Relaxed structures: Sr2SiS4

In Sr2SiS4, every Sr atom was replaced by Ba or Pb. Each began in the structure of Sr2SiS4, and the atoms and the lattice relaxed within its symmetry.

Ba2SiS4 (Ama2), held on the lattice of Sr2SiS4, relaxed in HSE06:
{"group": "Ama2", "cell": {"a": 9.793, "b": 10.231, "c": 7.111}, "sites": [["Ba", "4a", 0, 0, 0.0022], ["Ba", "4b", 0.25, 0.1829, 0.4465], ["S", "4b", 0.25, 0.0986, 0.8343], ["S", "4b", 0.25, 0.4206, 0.7421], ["S", "8c", 0.07, 0.3001, 0.1281], ["Si", "4b", 0.25, 0.2838, 0.9651]]}
